Relaxed surfaces of CuZn2TeI3 (Pmm2)

Miller indices refer to the conventional cell with roughly a = 4.2 Å, b = 8.4 Å, c = 5.9 Å. A slab's termination, or an adsorbate's site, needn't be the most stable one. Unless it was free, the lattice is the bulk crystal's, which may come from another functional.

A (111) slab (6 Cu, 18 I, 6 Te and 12 Zn atoms), relaxed in r2SCAN+rVV10 with the first 14 atoms held:
42
Lattice="7.335 0 0 2.4299 9.0819 0 0 0 32.7754" pbc="T T F"
I 6.089 4.111 13.526
Cu 4.89 6.461 13.58
Te 2.554 6.105 14.446
Zn 8.643 8.319 14.408
I 6.089 8.17 15.194
I 7.42 0.918 16.018
Zn 6.213 3.246 16.056
I 3.659 2.799 16.72
Cu 2.46 5.149 16.773
Te 7.459 4.793 17.64
Zn 6.213 7.006 17.601
I 3.659 6.857 18.387
Zn 3.783 1.934 19.249
I 7.42 8.688 19.211
I 3.612 6.633 7.117
Te 7.272 8.519 7.529
Cu 2.35 8.692 7.93
Zn 3.845 1.368 8.695
I 1.172 1.647 8.839
I 4.953 3.517 9.636
Zn 3.725 5.901 9.556
Cu 7.148 7.96 9.961
I 8.484 5.51 10.328
Zn 1.244 0.477 11.229
Te 5.015 7.393 11.233
I 6.028 0.323 11.99
I 2.46 2.225 12.835
Zn 1.327 4.589 12.762
Cu 7.146 3.704 19.843
I 1.231 1.518 19.989
Zn 3.773 5.619 20.673
Te 4.962 3.411 20.994
I 8.598 5.409 21.742
I 4.837 7.4 22.471
Zn 1.338 0.968 22.553
I 6.138 0.322 23.196
Cu 4.569 2.909 23.42
Zn 2.388 7.108 23.51
Te 2.569 1.918 24.532
Zn 1.177 4.014 24.579
I 6.025 4.308 25.014
I 2.345 6.08 25.841
